Relaxed structures from a DFT study of Co at the coincidence interface of Ru(0001) with Ta-terminated WC-type TaN(0001)

They can include metastable forms and reference structures, such as a clean host or a free molecule. Learned potentials proposed many of the starting structures, and made any amorphous part.

A periodic cell (CoN39Ru95Ta52, net moment 2.1 μB), relaxed in r2SCAN with the first 42 atoms held:
187
Lattice="10.8172 0 0 -5.4086 9.368 0 -5.4086 3.1227 23.8692" pbc="T T T"
Ru -0.046 1.542 0.071
Ru 8.016 1.461 0.108
Ru 2.66 1.69 0.108
Ru -1.348 3.868 0.1
Ru 1.404 4 0.096
Ru -2.651 6.147 0.096
Ru -0.004 6.244 0.089
Ru 5.537 6.213 0.108
Ru 2.725 6.268 0.1
Ru -4.056 8.632 0.071
Ru -1.39 8.596 0.1
Ru 1.235 8.585 0.096
Ru 4.089 8.559 0.071
Ru 5.303 1.584 0.248
Ru 6.787 3.802 0.248
Ru 4.124 3.978 0.248
N 0.848 2.87 20.222
N -6.237 6.509 20.219
N -3.352 7.193 20.222
N 2.492 8.669 20.222
N -5.413 9.367 20.196
N -2.526 10.082 20.219
N -7.475 11.509 20.219
N 3.747 3.616 20.254
N -4.156 4.309 20.254
N -1.231 5.017 20.259
N 1.672 5.795 20.259
N -0.453 7.92 20.259
N 0.396 10.807 20.254
Ta 5.404 3.121 21.706
Ta -2.441 3.787 21.707
Ta 0.52 4.522 21.709
Ta 3.342 5.363 21.707
Ta -4.619 5.99 21.709
Ta -1.757 6.651 21.709
Ta 1.225 7.559 21.709
Ta -6.657 8.221 21.673
Ta -3.798 8.862 21.673
Ta -0.914 9.583 21.707
Ta -8.734 10.367 21.709
Ta -5.783 11.017 21.673
Ta -2.886 11.743 21.709
Ru -0.007 4.68 2.223
Ru -1.362 7.031 2.223
Ru 1.352 7.029 2.221
Ru -5.415 9.369 2.238
Ru -1.384 2.307 2.253
Ru 6.748 2.3 2.323
Ru 1.316 2.352 2.263
Ru 4.016 2.372 2.324
Ru -2.697 4.666 2.272
Ru 2.709 4.705 2.272
Ru 5.443 4.703 2.322
Ru 4.094 7.024 2.259
Ru -4.041 7.051 2.263
Ru 2.706 9.338 2.264
Ru -2.729 9.409 2.254
Ru -0.029 9.368 2.272
Ru -0.009 6.248 4.347
Ru 8.107 1.545 4.386
Ru -0.017 1.563 4.374
Ru 2.679 1.574 4.386
Ru 5.391 1.561 4.412
Ru -1.361 3.897 4.367
Ru 1.337 3.911 4.364
Ru 4.052 3.918 4.417
Ru 6.762 3.898 4.41
Ru -2.703 6.251 4.365
Ru 2.704 6.253 4.368
Ru 5.418 6.262 4.384
Ru -4.06 8.602 4.38
Ru -1.367 8.595 4.37
Ru 1.343 8.581 4.369
Ru 4.056 8.583 4.375
Ru -1.375 2.338 6.542
Ru 1.326 2.347 6.541
Ru -2.719 4.704 6.533
Ru -0.026 4.683 6.51
Ru 2.686 4.68 6.528
Ru 5.4 4.699 6.542
Ru -4.058 7.047 6.541
Ru 1.359 7.021 6.507
Ru 4.063 7.024 6.539
Ru -1.359 7.051 6.511
Ru -5.415 9.375 6.533
Ru -2.715 9.39 6.541
Ru 0.007 9.372 6.531
Ru 2.705 9.36 6.545
Ru 4.042 2.346 6.552
Ru 6.758 2.345 6.55
Ru -1.408 3.902 8.627
Ru 1.295 3.898 8.623
Ru 2.736 6.218 8.625
Ru -2.706 6.301 8.633
Ru -0.01 6.255 8.585
Ru -1.344 8.641 8.625
Ru 1.382 8.56 8.633
Ru 8.096 1.535 8.671
Ru -0.038 1.561 8.66
Ru 2.668 1.595 8.67
Ru 5.411 1.571 8.667
Ru 4.041 3.907 8.672
Ru 6.741 3.923 8.665
Ru 5.423 6.276 8.666
Ru -4.061 8.624 8.667
Ru 4.078 8.559 8.655
Ru -0.141 4.735 10.686
Ru 1.389 6.898 10.685
Ru -1.261 7.129 10.683
Ru -1.449 2.35 10.816
Ru 1.224 2.407 10.822
Ru 4.093 2.366 10.824
Ru 6.716 2.401 10.825
Ru 2.638 4.593 10.775
Ru 5.381 4.675 10.826
Ru -2.777 4.773 10.769
Co 4.084 6.969 10.79
Ru -3.971 7.114 10.85
Ru 2.73 9.227 10.837
Ru -5.413 9.379 10.839
Ru 0.099 9.384 10.768
Ru -2.667 9.456 10.818
Ta 2.522 2.362 13.072
Ta 5.404 3.117 13.096
Ta -2.426 3.787 13.072
Ta 0.533 4.524 13.079
Ta 3.345 5.375 13.055
Ta -4.606 5.976 13.079
Ta -1.748 6.631 13.082
Ta 1.218 7.56 13.079
Ta -6.657 8.207 13.064
Ta -3.795 8.85 13.09
Ta -0.912 9.572 13.073
Ta 2.091 10.363 13.066
Ta -5.774 11.011 13.086
N 3.747 3.612 14.527
N -4.151 4.301 14.534
N -1.22 5.014 14.532
N 1.672 5.795 14.522
N -0.451 7.909 14.529
N 2.498 8.669 14.545
N 0.398 10.803 14.53
N -2.059 2.139 14.557
N 0.853 2.862 14.556
N 4.585 6.503 14.558
N -3.347 7.186 14.56
N -5.413 9.357 14.566
N -2.523 10.071 14.56
Ta 3.331 5.29 15.947
Ta 1.24 7.447 15.949
Ta 2.498 2.402 15.953
Ta 5.406 3.117 15.954
Ta -2.489 3.828 15.953
Ta 0.425 4.562 15.95
Ta -4.575 5.993 15.956
Ta -1.666 6.711 15.953
Ta -6.661 8.165 15.951
Ta -3.749 8.877 15.959
Ta -0.845 9.601 15.952
Ta 2.073 10.324 15.951
Ta -5.821 11.043 15.958
N 0.837 2.886 17.389
N 3.744 3.607 17.39
N -4.158 4.313 17.392
N -1.243 5.035 17.392
N 1.663 5.769 17.39
N -6.242 6.481 17.387
N -3.327 7.191 17.391
N -0.425 7.92 17.392
N 2.485 8.646 17.387
N -5.412 9.363 17.385
N -2.499 10.086 17.389
N 0.406 10.804 17.391
N -7.493 11.524 17.388
Ta 5.406 3.12 18.832
Ta -2.492 3.833 18.828
Ta 0.422 4.566 18.832
Ta 3.328 5.292 18.826
Ta -4.576 5.996 18.826
Ta -1.667 6.713 18.833
Ta 1.237 7.449 18.831
Ta -6.663 8.167 18.812
Ta -3.749 8.88 18.814
Ta -0.845 9.602 18.828
Ta -8.747 10.325 18.824
Ta -5.823 11.047 18.813
Ta -2.912 11.774 18.825

A periodic cell (CoN39Ru95Ta52, net moment 1.8 μB), relaxed in r2SCAN with the first 42 atoms held:
187
Lattice="10.8172 0 0 -5.4086 9.368 0 -5.4086 3.1227 23.8692" pbc="T T T"
Ru -0.046 1.542 0.071
Ru 8.016 1.461 0.108
Ru 2.66 1.69 0.108
Ru -1.348 3.868 0.1
Ru 1.404 4 0.096
Ru -2.651 6.147 0.096
Ru -0.004 6.244 0.089
Ru 5.537 6.213 0.108
Ru 2.725 6.268 0.1
Ru -4.056 8.632 0.071
Ru -1.39 8.596 0.1
Ru 1.235 8.585 0.096
Ru 4.089 8.559 0.071
Ru 5.303 1.584 0.248
Ru 6.787 3.802 0.248
Ru 4.124 3.978 0.248
N 0.848 2.87 20.222
N -6.237 6.509 20.219
N -3.352 7.193 20.222
N 2.492 8.669 20.222
N -5.413 9.367 20.196
N -2.526 10.082 20.219
N -7.475 11.509 20.219
N 3.747 3.616 20.254
N -4.156 4.309 20.254
N -1.231 5.017 20.259
N 1.672 5.795 20.259
N -0.453 7.92 20.259
N 0.396 10.807 20.254
Ta 5.404 3.121 21.706
Ta -2.441 3.787 21.707
Ta 0.52 4.522 21.709
Ta 3.342 5.363 21.707
Ta -4.619 5.99 21.709
Ta -1.757 6.651 21.709
Ta 1.225 7.559 21.709
Ta -6.657 8.221 21.673
Ta -3.798 8.862 21.673
Ta -0.914 9.583 21.707
Ta -8.734 10.367 21.709
Ta -5.783 11.017 21.673
Ta -2.886 11.743 21.709
Ru -0.004 4.679 2.223
Ru -1.359 7.03 2.223
Ru 1.355 7.028 2.222
Ru -5.412 9.369 2.24
Ru -1.381 2.307 2.252
Ru 6.752 2.299 2.322
Ru 1.318 2.351 2.265
Ru 4.018 2.37 2.323
Ru -2.694 4.665 2.272
Ru 2.712 4.705 2.273
Ru 5.447 4.703 2.323
Ru -4.037 7.049 2.264
Ru 4.098 7.023 2.252
Ru 2.709 9.339 2.271
Ru -2.727 9.409 2.254
Ru -0.026 9.367 2.27
Ru -0.003 6.246 4.345
Ru 8.113 1.544 4.385
Ru -0.014 1.561 4.379
Ru 2.683 1.572 4.388
Ru 5.396 1.56 4.415
Ru -1.355 3.896 4.368
Ru 1.343 3.91 4.367
Ru 4.057 3.916 4.412
Ru 6.766 3.898 4.411
Ru -2.699 6.251 4.366
Ru 2.712 6.251 4.371
Ru 5.424 6.26 4.385
Ru -4.055 8.6 4.375
Ru -1.363 8.594 4.366
Ru 1.347 8.581 4.364
Ru 4.062 8.581 4.376
Ru -1.367 2.335 6.543
Ru 1.332 2.343 6.545
Ru 6.764 2.346 6.546
Ru -2.709 4.701 6.531
Ru -0.019 4.68 6.508
Ru 2.694 4.68 6.532
Ru 5.407 4.696 6.548
Ru -4.049 7.046 6.546
Ru 1.368 7.019 6.503
Ru 4.072 7.024 6.536
Ru -1.349 7.051 6.512
Ru -5.412 9.37 6.538
Ru -2.708 9.387 6.541
Ru 0.011 9.372 6.527
Ru 2.712 9.359 6.543
Ru 4.05 2.341 6.551
Ru -1.395 3.9 8.628
Ru 1.309 3.895 8.628
Ru 2.736 6.22 8.629
Ru -2.688 6.298 8.631
Ru 0.004 6.255 8.578
Ru -1.335 8.639 8.627
Ru 1.395 8.561 8.618
Ru 8.101 1.522 8.665
Ru -0.036 1.552 8.667
Ru 2.676 1.587 8.673
Ru 5.423 1.57 8.674
Ru 4.05 3.897 8.663
Ru 6.754 3.923 8.665
Ru 5.445 6.263 8.673
Ru -4.052 8.625 8.667
Ru 4.061 8.576 8.669
Ru -0.118 4.738 10.677
Ru 1.384 6.91 10.688
Ru -1.232 7.131 10.69
Ru -1.449 2.334 10.818
Ru 1.24 2.393 10.826
Ru 4.098 2.357 10.818
Ru 6.733 2.393 10.829
Ru 2.663 4.604 10.768
Ru 5.394 4.65 10.821
Ru -2.752 4.771 10.768
Ru 4.107 6.941 10.813
Ru -3.952 7.099 10.823
Co 2.747 9.255 10.812
Ru -2.654 9.447 10.823
Ru 0.146 9.383 10.776
Ru -5.426 9.37 10.855
Ta 2.523 2.362 13.073
Ta 5.41 3.114 13.094
Ta -2.433 3.786 13.071
Ta 0.526 4.522 13.079
Ta 3.331 5.362 13.074
Ta -4.627 5.995 13.071
Ta -1.757 6.636 13.079
Ta 1.207 7.548 13.083
Ta -6.667 8.216 13.077
Ta -3.802 8.856 13.087
Ta -0.907 9.568 13.063
Ta 2.093 10.359 13.051
Ta -5.782 11.018 13.09
N 3.748 3.611 14.53
N -4.157 4.307 14.528
N -1.226 5.016 14.529
N 1.667 5.79 14.532
N -0.459 7.909 14.528
N 0.403 10.802 14.521
N -2.066 2.14 14.553
N 0.851 2.864 14.557
N 4.573 6.51 14.558
N -3.358 7.189 14.555
N 2.487 8.665 14.554
N -5.416 9.363 14.57
N -2.525 10.071 14.557
Ta -0.848 9.601 15.949
Ta 2.069 10.324 15.946
Ta 2.496 2.402 15.954
Ta 5.404 3.118 15.952
Ta -2.494 3.83 15.951
Ta 0.42 4.562 15.952
Ta 3.328 5.29 15.953
Ta -4.579 5.995 15.954
Ta -1.672 6.711 15.951
Ta 1.235 7.447 15.951
Ta -6.666 8.167 15.956
Ta -3.753 8.878 15.958
Ta -5.825 11.045 15.959
N 0.835 2.887 17.39
N 3.743 3.606 17.392
N -4.161 4.314 17.391
N -1.246 5.036 17.392
N 1.66 5.769 17.392
N -6.244 6.482 17.389
N -3.33 7.192 17.39
N -0.428 7.92 17.391
N 2.481 8.647 17.388
N -5.414 9.364 17.386
N -2.5 10.086 17.388
N 0.405 10.804 17.389
N -7.497 11.525 17.387
Ta 5.404 3.12 18.831
Ta -2.494 3.833 18.827
Ta 0.42 4.566 18.833
Ta 3.326 5.292 18.828
Ta -4.577 5.996 18.825
Ta -1.669 6.713 18.832
Ta 1.235 7.449 18.832
Ta -6.665 8.168 18.813
Ta -3.75 8.88 18.813
Ta -0.846 9.603 18.827
Ta -8.749 10.326 18.824
Ta -5.825 11.048 18.813
Ta -2.913 11.774 18.825

A slab (CoN39Ru95Ta52, net moment 5.9 μB), relaxed in r2SCAN with the first 42 atoms held:
187
Lattice="10.8172 0 0 -5.4086 9.368 0 0 0 34.49" pbc="T T F"
N 2.883 0.714 13.628
N 8.751 2.142 13.628
N 0.848 2.871 13.631
N 4.58 6.51 13.628
N -3.352 7.194 13.631
N 2.492 8.67 13.631
N 5.404 9.367 13.605
N 5.805 1.44 13.663
N 3.747 3.616 13.663
N 6.661 4.31 13.663
N -1.231 5.018 13.668
N 1.672 5.795 13.668
N -0.453 7.921 13.668
Ta 4.495 0.215 15.116
Ta 7.492 1 15.118
Ta -0.374 1.65 15.082
Ta 2.523 2.375 15.118
Ta 5.404 3.122 15.115
Ta 8.376 3.787 15.116
Ta 0.52 4.523 15.118
Ta 3.342 5.363 15.116
Ta 6.198 5.991 15.118
Ta -1.757 6.651 15.118
Ta 1.225 7.56 15.118
Ta 4.16 8.221 15.082
Ta -3.798 8.863 15.082
Ru 4.09 2.314 17.349
Ru 6.762 2.387 17.349
Ru 5.362 4.665 17.349
Ru 2.726 0.024 17.378
Ru 1.235 2.34 17.374
Ru 9.427 2.351 17.378
Ru 2.607 4.584 17.386
Ru -2.748 4.813 17.386
Ru 4.06 6.991 17.378
Ru -4.005 7.124 17.374
Ru 0.128 9.337 17.386
Ru 2.757 9.27 17.374
Ru 5.404 9.367 17.368
Ru -0.106 4.707 17.526
Ru 1.378 6.925 17.526
Ru -1.285 7.102 17.526
Ta 4.573 0.239 6.505
Ta 7.484 0.96 6.504
Ta -0.42 1.682 6.5
Ta 2.493 2.402 6.504
Ta 5.405 3.122 6.507
Ta 8.317 3.843 6.505
Ta 0.412 4.564 6.506
Ta 3.324 5.283 6.505
Ta 6.237 6.003 6.504
Ta -1.667 6.724 6.506
Ta 1.243 7.445 6.506
Ta 4.156 8.165 6.5
Ta -3.747 8.886 6.5
N 10.813 -0.001 7.963
N 2.909 0.721 7.968
N 5.819 1.441 7.972
N 8.732 2.162 7.968
N 0.829 2.884 7.968
N 3.742 3.603 7.972
N 6.653 4.322 7.972
N -1.252 5.043 7.972
N 1.66 5.765 7.972
N 4.573 6.484 7.968
N -3.331 7.203 7.968
N -0.421 7.926 7.972
N 2.49 8.647 7.968
Ta 4.571 0.24 9.365
Ta 7.483 0.96 9.362
Ta -0.419 1.681 9.356
Ta 2.493 2.403 9.362
Ta 5.404 3.122 9.367
Ta 8.318 3.841 9.365
Ta 0.413 4.564 9.366
Ta 3.325 5.285 9.365
Ta 6.238 6.003 9.362
Ta -1.668 6.723 9.366
Ta 1.242 7.446 9.366
Ta 4.156 8.167 9.356
Ta -3.748 8.886 9.356
N 10.813 -0.001 10.786
N 2.908 0.721 10.797
N 5.817 1.44 10.806
N 8.732 2.16 10.797
N 0.832 2.886 10.798
N 3.742 3.606 10.806
N 6.655 4.32 10.806
N -1.249 5.042 10.807
N 1.66 5.768 10.807
N 4.574 6.484 10.797
N -3.33 7.2 10.798
N -0.423 7.924 10.807
N 2.486 8.648 10.798
Ta 4.564 0.237 12.241
Ta 7.479 0.96 12.236
Ta -0.416 1.681 12.221
Ta 2.495 2.406 12.236
Ta 5.404 3.122 12.245
Ta 8.323 3.837 12.241
Ta 0.42 4.567 12.245
Ta 3.326 5.293 12.241
Ta 6.24 6 12.236
Ta -1.669 6.717 12.245
Ta 1.237 7.451 12.246
Ta 4.154 8.169 12.221
Ta -3.75 8.883 12.221
Ru 1.35 0.782 19.5
Ru 4.093 0.776 19.526
Ru 6.78 0.8 19.537
Ru 9.456 0.783 19.499
Ru -0.03 3.121 19.549
Ru 2.704 3.091 19.535
Ru 5.402 3.124 19.515
Ru 8.089 3.162 19.524
Ru 4.025 5.429 19.524
Ru 6.725 5.475 19.534
Ru -2.699 7.829 19.547
Ru 2.712 7.787 19.547
Ru 5.402 7.803 19.507
Ru 1.34 5.42 19.598
Ru -1.394 5.492 19.598
Ru 0.035 7.824 19.596
Ru 2.702 0.01 21.647
Ru 8.117 0.001 21.647
Ru 10.811 -0.001 21.619
Ru 1.342 2.334 21.64
Ru 4.055 2.337 21.641
Ru 6.756 2.348 21.641
Ru 9.448 2.34 21.64
Ru 5.397 4.682 21.647
Ru 4.059 7.017 21.639
Ru 6.75 7.034 21.638
Ru 5.416 0.015 21.653
Ru -0.018 4.677 21.679
Ru 2.705 4.663 21.652
Ru 8.087 4.686 21.653
Ru -1.356 7.04 21.678
Ru 1.358 7.017 21.676
Ru 1.342 0.781 23.795
Ru 4.05 0.78 23.806
Ru 6.758 0.782 23.808
Ru 9.462 0.784 23.796
Ru -0.009 3.116 23.806
Ru 2.696 3.119 23.805
Ru 5.401 3.125 23.797
Ru 8.106 3.126 23.803
Ru -1.366 5.467 23.811
Ru 1.349 5.462 23.81
Ru 4.044 5.464 23.801
Ru 6.752 5.468 23.803
Ru -2.714 7.81 23.799
Ru -0.005 7.811 23.804
Ru 2.701 7.807 23.799
Ru 5.4 7.81 23.8
Ru 2.693 0.001 25.939
Ru 5.4 0.003 25.942
Ru 1.345 2.343 25.947
Ru 4.051 2.343 25.942
Ru 6.75 2.343 25.942
Ru 9.454 2.343 25.949
Ru -0.009 4.683 25.942
Ru 2.697 4.681 25.949
Ru 5.401 4.685 25.937
Ru 8.103 4.681 25.949
Ru 4.062 7.032 25.924
Ru 6.742 7.035 25.923
Ru 2.7 9.366 25.938
Ru 5.401 9.357 25.924
Ru -1.358 7.029 25.951
Ru 1.343 7.027 25.952
Ru 1.335 0.781 27.978
Ru 4.061 0.791 27.991
Ru 6.743 0.786 27.991
Ru 9.468 0.779 27.978
Ru -0.009 3.13 27.988
Ru 2.698 3.125 27.987
Ru 5.4 3.113 27.992
Ru 8.102 3.123 27.987
Ru -1.357 5.464 27.988
Ru 1.339 5.459 27.988
Ru 4.047 5.472 27.979
Ru 6.759 5.474 27.98
Ru -2.716 7.8 27.977
Ru -0.005 7.809 27.984
Ru 2.703 7.798 27.977
Co 5.402 7.807 27.954

A slab (CoN39Ru96Ta52, net moment 0.9 μB), relaxed in r2SCAN with the first 42 atoms held:
188
Lattice="10.8172 0 0 -5.4086 9.368 0 0 0 34.49" pbc="T T F"
N 2.883 0.714 13.628
N 8.751 2.142 13.628
N 0.848 2.871 13.631
N 4.58 6.51 13.628
N -3.352 7.194 13.631
N 2.492 8.67 13.631
N 5.404 9.367 13.605
N 5.805 1.44 13.663
N 3.747 3.616 13.663
N 6.661 4.31 13.663
N -1.231 5.018 13.668
N 1.672 5.795 13.668
N -0.453 7.921 13.668
Ta 4.495 0.215 15.116
Ta 7.492 1 15.118
Ta -0.374 1.65 15.082
Ta 2.523 2.375 15.118
Ta 5.404 3.122 15.115
Ta 8.376 3.787 15.116
Ta 0.52 4.523 15.118
Ta 3.342 5.363 15.116
Ta 6.198 5.991 15.118
Ta -1.757 6.651 15.118
Ta 1.225 7.56 15.118
Ta 4.16 8.221 15.082
Ta -3.798 8.863 15.082
Ru 4.09 2.314 17.349
Ru 6.762 2.387 17.349
Ru 5.362 4.665 17.349
Ru 2.726 0.024 17.378
Ru 1.235 2.34 17.374
Ru 9.427 2.351 17.378
Ru 2.607 4.584 17.386
Ru -2.748 4.813 17.386
Ru 4.06 6.991 17.378
Ru -4.005 7.124 17.374
Ru 0.128 9.337 17.386
Ru 2.757 9.27 17.374
Ru 5.404 9.367 17.368
Ru -0.106 4.707 17.526
Ru 1.378 6.925 17.526
Ru -1.285 7.102 17.526
Co -0.003 6.243 4.721
Ta 4.567 0.26 6.491
Ta 7.484 0.965 6.507
Ta -0.417 1.682 6.501
Ta 2.497 2.4 6.507
Ta 5.405 3.122 6.509
Ta 8.302 3.828 6.491
Ta 0.424 4.524 6.506
Ta 3.344 5.278 6.491
Ta 6.233 6.001 6.507
Ta -1.707 6.734 6.505
Ta 1.272 7.475 6.506
Ta 4.154 8.168 6.501
Ta -3.748 8.883 6.501
N 10.813 -0.001 7.964
N 2.91 0.724 7.965
N 5.817 1.444 7.969
N 8.728 2.16 7.965
N 0.835 2.86 7.977
N 3.745 3.604 7.969
N 6.651 4.318 7.969
N -1.256 5.038 7.957
N 1.667 5.764 7.957
N 4.575 6.481 7.965
N -3.354 7.21 7.977
N -0.423 7.933 7.957
N 2.507 8.663 7.977
Ta 4.572 0.238 9.362
Ta 7.483 0.962 9.366
Ta -0.419 1.681 9.359
Ta 2.495 2.402 9.366
Ta 5.405 3.122 9.37
Ta 8.319 3.842 9.362
Ta 0.414 4.564 9.364
Ta 3.324 5.285 9.362
Ta 6.236 6.002 9.366
Ta -1.668 6.723 9.364
Ta 1.243 7.447 9.364
Ta 4.156 8.167 9.359
Ta -3.749 8.886 9.359
N 10.813 -0.001 10.787
N 2.909 0.721 10.797
N 5.816 1.44 10.807
N 8.731 2.161 10.797
N 0.832 2.886 10.799
N 3.742 3.607 10.807
N 6.656 4.319 10.807
N -1.249 5.042 10.803
N 1.66 5.768 10.803
N 4.573 6.483 10.797
N -3.33 7.2 10.799
N -0.423 7.924 10.803
N 2.486 8.648 10.799
Ta 4.564 0.237 12.24
Ta 7.479 0.96 12.237
Ta -0.416 1.681 12.222
Ta 2.495 2.407 12.237
Ta 5.404 3.122 12.246
Ta 8.324 3.837 12.24
Ta 0.42 4.567 12.244
Ta 3.326 5.293 12.24
Ta 6.24 5.999 12.237
Ta -1.669 6.717 12.244
Ta 1.237 7.45 12.244
Ta 4.154 8.169 12.222
Ta -3.75 8.883 12.222
Ru 1.349 0.782 19.501
Ru 4.094 0.776 19.525
Ru 6.779 0.801 19.535
Ru 9.456 0.782 19.501
Ru -0.031 3.121 19.549
Ru 2.703 3.091 19.536
Ru 5.402 3.123 19.513
Ru 8.089 3.162 19.525
Ru 4.024 5.43 19.525
Ru 6.725 5.476 19.535
Ru -2.7 7.829 19.548
Ru 2.712 7.787 19.548
Ru 5.402 7.803 19.501
Ru 1.34 5.42 19.598
Ru -1.394 5.492 19.597
Ru 0.035 7.823 19.597
Ru 2.701 0.01 21.641
Ru 8.116 0.001 21.64
Ru 10.811 -0.001 21.621
Ru 1.342 2.332 21.64
Ru 4.055 2.337 21.641
Ru 6.755 2.347 21.641
Ru 9.447 2.339 21.641
Ru 5.396 4.681 21.641
Ru 4.058 7.017 21.64
Ru 6.749 7.034 21.64
Ru 5.415 0.015 21.653
Ru -0.019 4.677 21.678
Ru 2.705 4.664 21.653
Ru 8.086 4.686 21.653
Ru -1.358 7.04 21.678
Ru 1.358 7.018 21.677
Ru 1.342 0.779 23.798
Ru 4.05 0.78 23.805
Ru 6.757 0.783 23.807
Ru 9.46 0.781 23.799
Ru -0.01 3.118 23.802
Ru 2.696 3.119 23.807
Ru 5.4 3.124 23.796
Ru 8.105 3.126 23.805
Ru -1.365 5.465 23.806
Ru 1.346 5.461 23.807
Ru 4.046 5.464 23.805
Ru 6.749 5.468 23.806
Ru -2.716 7.811 23.802
Ru -0.006 7.811 23.807
Ru 2.701 7.809 23.802
Ru 5.399 7.81 23.798
Ru 2.695 0.002 25.942
Ru 5.399 0.002 25.942
Ru 8.106 -0.001 25.941
Ru 10.808 0 25.942
Ru 1.341 2.341 25.941
Ru 4.048 2.344 25.942
Ru 6.749 2.343 25.942
Ru 9.455 2.341 25.942
Ru -0.01 4.683 25.945
Ru 2.697 4.684 25.942
Ru 5.4 4.683 25.942
Ru 8.102 4.683 25.942
Ru -1.363 7.028 25.945
Ru 1.345 7.026 25.945
Ru 4.049 7.026 25.942
Ru 6.751 7.029 25.941
Ru 1.344 0.782 27.987
Ru 4.05 0.785 27.988
Ru 6.751 0.781 27.989
Ru 9.456 0.781 27.987
Ru -0.011 3.124 27.986
Ru 2.695 3.125 27.989
Ru 5.4 3.124 27.99
Ru 8.101 3.123 27.988
Ru -1.363 5.466 27.986
Ru 1.344 5.463 27.986
Ru 4.05 5.462 27.988
Ru 6.754 5.465 27.989
Ru -2.712 7.809 27.986
Ru -0.006 7.809 27.985
Ru 2.696 7.806 27.986
Ru 5.401 7.806 27.987
